Relaxed structures: R-3m B6O(0001) on P63/mmc WS2(0001)

1 cell of B6O(0001) on 3 of WS2(0001), with [2-1-10] along [1-100]; the film is strained by +2.1% and +2.1% in the plane and −0.3% along its normal. The learned potential PET-MAD placed the film on the substrate, for up to three pairs of terminations. DFT then relaxed up to 6 Å on each side of the interface, with the rest of the substrate held and the rest of the film rigid, and the same atoms of each slab alone.

The interface (48 B, 8 O, 24 S and 12 W atoms), relaxed in r2SCAN+rVV10:
92
Lattice="0 5.4861 0 -4.7511 -2.7431 0 0 0 51.84" pbc="T T F"
S -4.75 0.913 6.785
S -1.582 0.913 6.785
S -3.166 3.656 6.785
W -3.168 1.827 8.347
W -0.001 1.827 8.347
W -1.584 4.57 8.347
S -3.167 -1.829 9.909
S -1.584 0.914 9.909
S 0 3.657 9.909
S -1.584 -0.914 12.962
S -3.167 1.829 12.962
S 0 1.829 12.962
W -3.167 -1.829 14.523
W -1.584 0.914 14.523
W 0 3.657 14.523
S -1.584 -0.914 16.085
S -3.167 1.829 16.085
S 0 1.829 16.085
S -3.167 -1.829 19.171
S -1.584 0.914 19.171
S 0 3.657 19.171
W -1.584 -0.914 20.733
W -3.167 1.829 20.733
W 0 1.829 20.733
S -3.167 -1.829 22.295
S -1.584 0.914 22.295
S 0 3.657 22.295
S -3.173 0.067 25.469
S 0 0.061 25.464
S -1.592 2.804 25.468
W -1.586 -0.849 27.023
W -3.174 1.891 27.018
W -0.005 1.89 27.046
S -3.153 0.022 28.624
S -0.043 0.064 28.616
S -1.563 2.847 28.621
B -3.808 -0.742 30.802
B -0.479 1.115 30.819
B -0.535 2.797 30.802
O -3.187 1.974 31.57
B -3.923 -2.202 31.792
B -3.953 0.681 31.784
B -1.683 1.956 31.793
B -3.095 -0.755 32.423
B -0.84 0.522 32.433
B -0.864 3.416 32.426
O -1.601 -0.769 32.666
B -4.241 -1.666 33.492
B -4.249 0.136 33.487
B -1.056 1.973 33.491
B -3.703 1.076 34.801
B -2.142 1.974 34.802
B -3.698 2.879 34.803
O -1.596 -0.767 35.655
B -2.349 0.539 35.861
B -2.353 3.416 35.862
B -0.09 4.716 35.862
B -4.015 -2.073 36.499
B -4.011 0.537 36.497
B -1.518 1.979 36.498
O -0.013 1.976 36.704
B -2.659 1.075 37.561
B -4.221 1.975 37.562
B -2.66 2.877 37.562
B -2.118 0.134 38.872
B -2.117 3.817 38.873
B -0.556 4.72 38.873
O -0.012 1.976 39.73
B -3.257 -0.77 39.937
B -0.769 0.673 39.937
B -0.765 3.281 39.936
B -2.431 0.67 40.574
B -4.686 1.979 40.573
B -2.427 3.28 40.572
O -3.181 1.976 40.779
B -2.637 -0.768 41.637
B -1.076 0.134 41.637
B -1.075 3.818 41.636
B -3.731 -0.765 42.929
B -0.53 1.083 42.928
B -0.53 2.873 42.928
O -3.181 1.978 43.707
B -3.923 -2.222 43.966
B -3.924 0.692 43.965
B -1.694 1.978 43.963
B -3.081 -0.764 44.62
B -0.856 0.521 44.618
B -0.853 3.434 44.619
O -1.597 -0.765 44.815
B -4.294 -1.58 45.566
B -4.292 0.051 45.567
B -0.955 1.978 45.566

The strained slab of R-3m B6O(0001) alone (48 B and 8 O atoms), relaxed in r2SCAN+rVV10:
56
Lattice="0 5.4861 0 -4.7511 -2.7431 0 0 0 28" pbc="T T F"
B -3.835 -0.715 6.605
B -0.525 1.192 6.603
B -0.522 2.859 6.604
O -3.211 2.027 7.369
B -3.96 -2.162 7.562
B -3.959 0.731 7.564
B -1.713 2.027 7.562
B -3.119 -0.715 8.212
B -0.88 0.578 8.213
B -0.88 3.478 8.212
O -1.626 -0.715 8.452
B -4.275 -1.614 9.271
B -4.274 0.184 9.271
B -1.08 2.028 9.271
B -3.729 1.127 10.582
B -2.169 2.029 10.582
B -3.73 2.929 10.583
O -1.625 -0.715 11.438
B -2.378 0.591 11.644
B -2.381 3.468 11.644
B -0.119 4.768 11.644
B -4.043 -2.021 12.282
B -4.039 0.589 12.28
B -1.547 2.031 12.28
O -0.042 2.028 12.487
B -2.688 1.128 13.343
B -4.25 2.028 13.345
B -2.689 2.93 13.344
B -2.147 0.187 14.655
B -2.146 3.87 14.655
B -0.585 4.772 14.655
O -0.041 2.028 15.512
B -3.286 -0.718 15.719
B -0.798 0.725 15.719
B -0.794 3.334 15.719
B -2.46 0.722 16.357
B -4.715 2.031 16.355
B -2.456 3.332 16.355
O -3.209 2.028 16.562
B -2.666 -0.715 17.42
B -1.105 0.187 17.419
B -1.104 3.871 17.418
B -3.76 -0.712 18.712
B -0.559 1.135 18.71
B -0.559 2.925 18.711
O -3.21 2.03 19.489
B -3.952 -2.17 19.749
B -3.953 0.745 19.748
B -1.723 2.03 19.746
B -3.11 -0.712 20.403
B -0.885 0.574 20.401
B -0.882 3.486 20.401
O -1.626 -0.713 20.598
B -4.323 -1.527 21.348
B -4.321 0.103 21.349
B -0.984 2.031 21.348
